Relaxed point defects in MgCd2Se3 (Cmc21)

Each is one defect in a periodic cell, named by the atoms that it adds and removes. Nearby atoms may have rearranged, and its site needn't be the most stable one. Unless it was free, the lattice is the bulk crystal's, which may come from another functional.

Cd in place of one Se atom (Cd17Mg8Se23, charge +1, atomic moments summing to 0.4 μB), relaxed in r2SCAN+rVV10:
48
Lattice="0 -7.4082 6.9684 0 -7.4082 -6.9684 12.8217 0 0" pbc="T T T"
Mg 0.052 -6.171 -4.962
Se 12.784 -8.601 -4.356
Se 6.442 -4.872 -4.401
Se 4.325 -8.675 -4.305
Se 8.46 -8.685 -4.32
Se 2.127 -4.915 -4.303
Se 10.793 -4.981 -4.192
Cd 2.133 -9.853 -3.477
Mg 6.398 -9.912 -3.454
Cd 10.618 -9.876 -3.452
Cd 4.344 -6.176 -3.476
Cd 8.522 -6.206 -3.446
Cd 0.212 -5.914 -1.743
Se 4.303 -13.525 -0.858
Se 6.349 -10.005 -0.903
Se 6.39 -2.525 -0.905
Se 8.506 -13.645 -0.782
Se 10.679 -9.778 -0.795
Se 1.921 -9.623 -0.825
Se 4.412 -6.165 -0.827
Se 8.47 -6.17 -0.812
Se 2.092 -2.419 -0.828
Se 0.005 -13.639 -0.658
Se 10.752 -2.739 -0.747
Mg 6.422 -12.386 0.014
Cd 2.259 -12.116 -0.025
Cd 4.262 -8.666 0.01
Cd 8.411 -8.654 0.038
Cd 2.273 -4.915 0.003
Mg 6.452 -4.889 0.041
Cd 8.597 -1.377 0.001
Mg 12.751 -1.399 0.026
Cd 4.296 -1.205 0.018
Cd 10.551 -12.252 0.06
Mg 12.631 -8.449 0.128
Cd 10.864 -5.408 0.1
Se 6.431 -4.876 2.59
Se 4.332 -8.67 2.655
Se 8.495 -8.698 2.69
Se 12.785 -8.489 2.669
Se 2.045 -4.966 2.658
Se 10.753 -4.984 2.751
Mg 6.404 -9.907 3.512
Cd 2.11 -9.79 3.488
Cd 4.294 -6.154 3.453
Cd 8.53 -6.191 3.53
Cd 10.689 -9.846 3.592
Mg 12.815 -6.135 3.665

Cd in place of one Se atom (Cd17Mg8Se23, charge +3, atomic moments summing to 0.5 μB), relaxed in r2SCAN+rVV10:
48
Lattice="0 -7.4082 6.9684 0 -7.4082 -6.9684 12.8217 0 0" pbc="T T T"
Mg 0.007 -6.29 -4.869
Se 12.82 -8.725 -4.384
Se 6.413 -4.913 -4.391
Se 4.317 -8.704 -4.325
Se 8.505 -8.708 -4.331
Se 2.036 -4.943 -4.189
Se 10.797 -4.948 -4.178
Cd 2.17 -9.897 -3.458
Mg 6.41 -9.912 -3.492
Cd 4.311 -6.217 -3.501
Cd 8.515 -6.221 -3.51
Cd 10.651 -9.893 -3.448
Cd 0.002 -4.576 -2.01
Se 6.408 -10.031 -0.946
Se 4.318 -6.223 -0.853
Se 8.494 -6.226 -0.861
Se 6.416 -2.626 -0.898
Se 2.064 -2.522 -0.898
Se 10.768 -2.534 -0.902
Se 4.337 -13.625 -0.797
Se 8.49 -13.62 -0.789
Se 2.123 -9.815 -0.806
Se 10.696 -9.814 -0.797
Se 0.002 -13.672 -0.634
Mg 6.409 -12.381 0.033
Cd 2.27 -12.295 0.025
Cd 10.56 -12.295 0.034
Cd 4.384 -8.7 0.043
Cd 8.431 -8.701 0.043
Mg 6.408 -5.006 0.002
Mg 0.001 -1.387 0.044
Cd 4.344 -1.302 0.015
Cd 8.49 -1.3 0.008
Mg 0.001 -9.044 0.217
Cd 2.423 -4.865 0.225
Cd 10.368 -4.86 0.242
Se 6.412 -4.869 2.544
Se 4.418 -8.647 2.667
Se 8.404 -8.645 2.667
Se 0 -8.521 2.663
Se 2.07 -5.026 2.774
Se 10.749 -5.023 2.784
Cd 2.224 -9.751 3.395
Cd 10.597 -9.753 3.39
Mg 6.411 -9.973 3.534
Cd 4.355 -6.158 3.533
Cd 8.465 -6.158 3.541
Mg 0 -6.177 3.685

Cd in place of one Se atom (Cd17Mg8Se23, charge -3, atomic moments summing to 0.4 μB), relaxed in r2SCAN+rVV10:
48
Lattice="0 -7.4082 6.9684 0 -7.4082 -6.9684 12.8217 0 0" pbc="T T T"
Se 4.487 -8.818 -4.382
Se 12.804 -8.352 -4.409
Se 6.218 -4.946 -4.378
Se 8.474 -8.637 -4.334
Se 10.872 -5.004 -4.319
Cd 2.119 -9.79 -3.699
Cd 8.505 -6.037 -3.625
Mg 0.574 -5.802 -3.64
Cd 10.736 -9.729 -3.538
Mg 6.481 -9.978 -3.441
Cd 3.207 -6.852 -2.896
Se 12.741 -13.655 -1.043
Se 4.33 -13.52 -0.986
Se 2.066 -9.803 -1.021
Se 0.062 -6.152 -1.032
Se 6.44 -2.553 -0.973
Se 6.404 -9.962 -0.881
Se 10.741 -9.819 -0.873
Se 8.548 -6.132 -0.905
Se 10.765 -2.401 -0.909
Se 8.487 -13.53 -0.81
Se 2.094 -2.364 -0.682
Se 4.407 -6.253 -0.503
Mg 0.039 -8.543 -0.137
Cd 10.771 -4.932 -0.075
Cd 10.721 -12.334 0.02
Cd 8.528 -8.625 -0.016
Cd 2.167 -4.91 0.039
Mg 6.49 -4.92 -0.005
Cd 8.544 -1.257 -0.021
Mg 12.817 -1.155 0.027
Cd 4.342 -1.145 -0.04
Mg 6.343 -12.36 0.053
Cd 2 -12.349 0.131
Cd 4.213 -8.81 0.203
Se 12.714 -8.396 2.398
Cd 3.233 -12.038 2.496
Se 8.442 -8.71 2.644
Se 6.517 -4.916 2.554
Se 10.72 -4.849 2.598
Se 2.112 -4.962 2.69
Se 4.076 -8.892 2.811
Cd 4.361 -6.324 3.34
Mg 6.304 -9.956 3.413
Cd 10.745 -9.876 3.359
Mg 12.789 -6.099 3.401
Cd 8.612 -6.198 3.5
Cd 1.317 -10.416 3.676

One interstitial Mg atom (Cd32Mg17Se48, charge +2), relaxed in r2SCAN+rVV10:
97
Lattice="12.8217 7.4082 0 -12.8217 7.4082 0 0 7.4082 13.9368" pbc="T T T"
Cd -2.115 2.451 0.011
Cd 2.112 2.452 0.01
Cd -8.504 6.167 0
Cd -4.27 6.163 0.018
Cd 4.266 6.163 0.018
Cd -2.124 9.86 0.012
Cd 2.118 9.859 0.013
Mg -0.002 13.624 0.047
Mg -0.002 6.177 0.053
Se -6.38 9.949 2.532
Se 6.377 9.949 2.533
Se 0 6.246 2.625
Se -2.096 9.859 2.644
Se 2.09 9.857 2.646
Se -4.345 13.523 2.638
Se 4.342 13.524 2.64
Se -0.001 13.665 2.6
Se -4.298 6.128 2.68
Se 4.296 6.129 2.68
Se -10.743 9.839 2.681
Se 10.74 9.838 2.682
Cd -8.497 8.638 3.371
Cd 8.493 8.637 3.37
Mg -0.004 8.665 3.44
Cd -2.105 4.93 3.514
Cd 2.104 4.93 3.517
Cd -4.288 8.649 3.478
Cd 4.284 8.649 3.479
Mg -6.428 12.32 3.476
Mg 6.425 12.32 3.476
Cd -2.129 12.362 3.477
Cd 2.126 12.361 3.476
Mg 0 16.04 3.52
Se -8.316 8.58 6.044
Se 8.314 8.579 6.043
Se -0.002 8.816 5.991
Se -6.472 12.252 6.04
Se 6.472 12.252 6.039
Se -4.283 8.646 6.135
Se 4.28 8.647 6.136
Se -2.092 12.447 6.128
Se 2.091 12.446 6.128
Se 0.002 16.074 6.129
Se -1.958 4.911 6.251
Se 1.961 4.911 6.251
Mg 0.002 6.506 6.831
Cd -10.451 9.705 6.817
Cd 10.453 9.702 6.806
Mg -6.339 9.891 6.983
Mg 6.337 9.892 6.981
Cd -2.174 9.962 6.999
Cd 2.17 9.961 6.998
Cd -4.345 13.505 6.973
Cd 4.345 13.506 6.972
Cd -8.568 13.553 6.98
Mg 0 13.62 6.99
Cd 8.569 13.552 6.977
Mg -0.004 18.587 8.174
Se -0.001 6.139 9.444
Se -6.441 9.987 9.529
Se 6.436 9.987 9.528
Se -0.002 13.629 9.537
Se -1.986 17.339 9.521
Se 1.98 17.34 9.526
Se -2.089 9.824 9.633
Se 2.084 9.823 9.633
Se -8.445 13.595 9.618
Se -4.284 13.571 9.613
Se 4.28 13.573 9.612
Se 8.441 13.595 9.616
Mg -0.002 8.61 10.447
Cd -4.3 16.072 10.436
Cd 4.294 16.072 10.439
Cd -4.327 8.696 10.483
Cd 4.323 8.697 10.483
Cd -2.105 12.333 10.489
Cd 2.102 12.333 10.488
Mg -6.371 12.366 10.475
Mg 6.367 12.367 10.473
Mg -0.004 15.96 10.514
Cd -10.579 12.441 10.559
Cd 10.576 12.44 10.555
Se -0.002 8.564 12.996
Se -6.389 12.291 13.017
Se 6.385 12.292 13.015
Se -0.003 15.97 13.038
Se -2.069 12.369 13.13
Se 2.065 12.37 13.128
Se -8.491 16.089 13.121
Se -4.308 16.081 13.066
Se 4.303 16.081 13.067
Se 8.487 16.09 13.121
Se -2.077 19.795 13.147
Se 2.073 19.794 13.151
Cd 8.5 13.574 13.933
Mg -6.393 17.31 13.915
Mg 6.389 17.31 13.916

One interstitial Cd atom (Cd33Mg16Se48, charge +2), relaxed in r2SCAN+rVV10:
97
Lattice="12.8217 7.4082 0 -12.8217 7.4082 0 0 7.4082 13.9368" pbc="T T T"
Cd -2.118 2.452 0.009
Cd 2.119 2.452 0.007
Cd -8.501 6.165 0.006
Cd -4.273 6.157 0.019
Mg 0.001 6.177 0.046
Cd 4.275 6.159 0.015
Cd 8.505 6.164 0.004
Cd -2.121 9.858 0.016
Cd 2.121 9.856 0.018
Mg 0 13.618 0.044
Se -6.381 9.947 2.538
Se 6.384 9.947 2.538
Se 0.003 6.248 2.614
Se -2.091 9.854 2.648
Se -4.341 13.524 2.644
Se 4.345 13.525 2.647
Se 0.001 13.654 2.594
Se -4.304 6.129 2.677
Se 4.309 6.132 2.674
Se -10.739 9.836 2.674
Se 10.741 9.836 2.676
Se 2.093 9.852 2.65
Cd -8.496 8.637 3.381
Cd 8.499 8.636 3.381
Mg 0 8.661 3.448
Cd -2.105 4.932 3.486
Cd 2.112 4.933 3.484
Cd -4.286 8.648 3.478
Cd 4.289 8.649 3.48
Mg -6.422 12.319 3.478
Mg 6.426 12.317 3.479
Cd -2.127 12.358 3.478
Cd 2.13 12.357 3.477
Mg 0.002 16.033 3.495
Se -0.001 8.794 5.999
Se -6.461 12.252 6.039
Se 6.466 12.254 6.04
Se -8.327 8.587 6.052
Se -4.288 8.647 6.133
Se 4.291 8.648 6.136
Se 8.331 8.587 6.053
Se -2.09 12.434 6.129
Se 2.093 12.432 6.128
Se 0.001 16.035 6.099
Se -1.983 4.929 6.215
Se 1.991 4.933 6.212
Cd -10.476 9.718 6.817
Cd 10.477 9.708 6.816
Mg 0.005 6.485 6.855
Mg -6.343 9.891 6.981
Cd -2.17 9.949 6.997
Cd 2.169 9.947 6.995
Mg 6.345 9.893 6.981
Cd -4.336 13.509 6.971
Cd 4.339 13.509 6.97
Cd -8.549 13.558 6.981
Mg 0.002 13.6 6.991
Cd 8.555 13.557 6.98
Cd -0.006 18.562 8.146
Se 0.004 6.184 9.486
Se -6.424 9.978 9.528
Se 6.424 9.979 9.528
Se 0 13.633 9.538
Se -2.089 9.835 9.633
Se 2.088 9.834 9.632
Se -8.447 13.587 9.619
Se -4.292 13.557 9.612
Se 4.293 13.558 9.612
Se 8.449 13.588 9.618
Se -2.033 17.303 9.567
Se 2.029 17.305 9.566
Cd -4.314 8.688 10.484
Mg 0 8.652 10.469
Cd 4.314 8.688 10.484
Cd -2.105 12.341 10.489
Cd 2.106 12.34 10.488
Mg -6.376 12.355 10.477
Mg 6.378 12.356 10.476
Cd -4.346 16.041 10.46
Mg 0 15.962 10.522
Cd 4.343 16.042 10.457
Cd -10.58 12.431 10.566
Cd 10.584 12.433 10.561
Se 0 8.566 13.01
Se -6.391 12.286 13.019
Se 6.393 12.287 13.017
Se 0 15.97 13.045
Se -2.069 12.37 13.129
Se 2.071 12.37 13.128
Se -8.487 16.084 13.12
Se -4.311 16.079 13.083
Se 4.311 16.08 13.081
Se 8.489 16.084 13.121
Se -2.076 19.791 13.153
Se 2.079 19.791 13.158
Mg -6.397 17.309 13.923
Mg 6.397 17.307 13.923

One Mg vacancy (Cd32Mg15Se48, charge -2), relaxed in r2SCAN+rVV10:
95
Lattice="12.8217 7.4082 0 -12.8217 7.4082 0 0 7.4082 13.9368" pbc="T T T"
Cd -4.286 6.145 0.009
Cd 4.268 6.146 0.007
Cd -8.553 6.165 0.024
Mg -0.009 6.176 0.013
Cd 8.532 6.166 0.023
Mg -6.431 9.884 0.008
Cd -2.121 9.871 0.003
Mg 6.412 9.884 0.007
Cd -2.104 2.44 0.147
Cd 2.09 2.441 0.147
Mg -0.013 13.624 0.096
Se -0.011 6.223 2.564
Se -6.437 9.931 2.562
Se 2.067 9.859 2.648
Se 6.417 9.932 2.561
Se -0.019 13.862 2.593
Se -4.327 6.126 2.657
Se 4.3 6.131 2.655
Se -10.959 9.716 2.728
Se 10.941 9.719 2.73
Se -2.093 9.859 2.652
Se 4.305 13.55 2.664
Se -4.343 13.554 2.664
Cd -2.12 4.801 3.423
Cd 2.099 4.799 3.422
Cd -8.673 8.709 3.423
Cd 8.652 8.714 3.425
Cd -2.022 12.438 3.407
Cd 1.974 12.439 3.396
Cd -4.301 8.649 3.461
Mg -0.012 8.609 3.462
Cd 4.279 8.655 3.46
Mg -6.422 12.325 3.469
Mg 6.39 12.327 3.467
Se -0.008 15.963 5.847
Se -0.011 8.562 6.03
Se -6.415 12.273 6.039
Se 6.393 12.274 6.037
Se -2.096 4.947 6.112
Se 2.076 4.947 6.111
Se -8.509 8.683 6.111
Se -4.341 8.67 6.127
Se 4.321 8.672 6.126
Se 8.491 8.685 6.113
Se -2.077 12.381 6.101
Se 2.051 12.382 6.093
Mg -0.01 6.162 6.933
Cd -2.126 9.883 6.935
Cd 2.104 9.886 6.93
Cd -8.559 13.554 6.939
Cd -4.278 13.583 6.925
Cd 4.251 13.579 6.918
Cd 8.538 13.552 6.939
Mg -0.011 13.694 6.912
Cd -2.02 17.2 6.901
Cd 2.003 17.2 6.899
Mg -6.436 9.883 6.953
Mg 6.415 9.884 6.952
Se -0.009 6.247 9.501
Se -6.415 9.943 9.522
Se 6.399 9.942 9.521
Se -0.009 13.646 9.504
Se -2.087 9.843 9.594
Se 2.069 9.843 9.59
Se -4.338 13.545 9.599
Se 4.319 13.545 9.593
Se -8.499 13.55 9.605
Se 8.48 13.55 9.606
Se -2.095 17.258 9.599
Se 2.077 17.257 9.597
Mg 6.398 12.329 10.449
Cd -10.717 12.353 10.446
Cd -2.12 12.357 10.45
Cd 2.102 12.356 10.447
Cd 10.699 12.354 10.446
Mg -0.009 16.035 10.426
Cd -4.289 16.062 10.444
Cd 4.272 16.06 10.44
Mg -0.008 8.624 10.463
Cd -4.289 8.654 10.459
Cd 4.272 8.654 10.457
Mg -6.418 12.329 10.451
Se -0.007 8.578 12.997
Se -6.425 12.275 13.01
Se 6.406 12.274 13.008
Se -0.011 15.969 12.996
Se -2.087 12.351 13.097
Se 2.069 12.352 13.095
Se -8.519 16.085 13.1
Se -4.339 16.076 13.101
Se 4.322 16.075 13.098
Se 8.502 16.087 13.102
Se -2.079 19.792 13.095
Se 2.056 19.792 13.098
Cd 2.102 17.277 13.935

One Cd vacancy (Cd31Mg16Se48, charge -2), relaxed in r2SCAN+rVV10:
95
Lattice="12.8217 7.4082 0 -12.8217 7.4082 0 0 7.4082 13.9368" pbc="T T T"
Se -10.764 9.839 2.392
Se 0.014 6.24 2.537
Se -6.434 9.936 2.546
Se -0.012 13.67 2.537
Se -4.334 6.141 2.641
Se 4.302 6.14 2.619
Se -2.088 9.847 2.645
Se 10.742 9.84 2.625
Se 2.069 9.854 2.632
Se 6.403 9.95 2.557
Se -4.345 13.55 2.639
Se 4.332 13.567 2.628
Cd 2.114 4.81 3.411
Cd -2.103 4.943 3.44
Cd -8.668 8.718 3.409
Mg -6.445 12.326 3.45
Cd 2.119 12.385 3.437
Mg 0.087 16.097 3.42
Mg -0.003 8.61 3.462
Cd 4.274 8.634 3.452
Cd -4.319 8.664 3.459
Cd 8.543 8.663 3.458
Mg 6.391 12.343 3.47
Cd -2.115 12.375 3.456
Se -0.007 8.573 6.024
Se -6.424 12.281 6.026
Se 6.401 12.276 6.037
Se -0.005 15.979 6.013
Se -2.087 4.971 6.115
Se 2.071 4.976 6.103
Se -8.493 8.672 6.103
Se -4.336 8.676 6.127
Se 4.323 8.678 6.109
Se 8.482 8.678 6.127
Se -2.089 12.378 6.122
Se 2.072 12.374 6.1
Cd -10.703 9.869 6.933
Mg 0 6.19 6.966
Mg -6.428 9.894 6.961
Cd -2.118 9.863 6.973
Cd 2.114 9.867 6.983
Mg 6.395 9.893 6.976
Cd -8.554 13.573 6.965
Cd -4.303 13.569 6.964
Mg 0.001 13.602 6.96
Cd 4.272 13.578 6.963
Cd 8.524 13.568 6.965
Cd -2.113 17.268 6.956
Se -0.007 6.262 9.522
Se -6.42 9.949 9.523
Se 6.379 9.944 9.526
Se 0.007 13.643 9.514
Se -2.073 9.84 9.619
Se 2.075 9.847 9.599
Se 4.298 13.54 9.613
Se -8.501 13.577 9.613
Se -4.334 13.551 9.618
Se 8.478 13.551 9.62
Se -2.09 17.257 9.615
Se 2.068 17.262 9.6
Cd -4.289 8.664 10.466
Mg -6.433 12.34 10.458
Mg 6.384 12.327 10.469
Cd -10.707 12.372 10.463
Cd -2.109 12.358 10.47
Cd 10.707 12.372 10.461
Mg -0.004 16.021 10.45
Cd -4.318 16.076 10.457
Cd 4.272 16.053 10.452
Mg 0.016 8.634 10.566
Cd 4.262 8.671 10.609
Cd 2.101 12.336 10.596
Se -6.445 12.28 13.012
Se 6.376 12.282 13.019
Se -0.012 15.958 13.008
Se 0.176 8.656 13.057
Se -2.094 12.374 13.113
Se -4.363 16.098 13.108
Se 4.319 16.059 13.101
Se 8.49 16.099 13.113
Se -2.078 19.793 13.111
Se 2.075 19.795 13.106
Se 2.044 12.133 13.176
Se -8.701 16.215 13.191
Cd -1.997 9.794 13.864
Mg 0.082 13.524 13.89
Cd 4.121 13.491 13.868
Cd -4.307 13.568 13.908
Cd 8.503 13.569 13.905
Cd -8.544 13.722 13.877
Mg -6.535 17.262 13.897
Cd -2.129 17.269 13.915
Cd 2.11 17.28 13.903
Mg 6.391 17.302 13.927
Mg 0.003 21.122 13.884
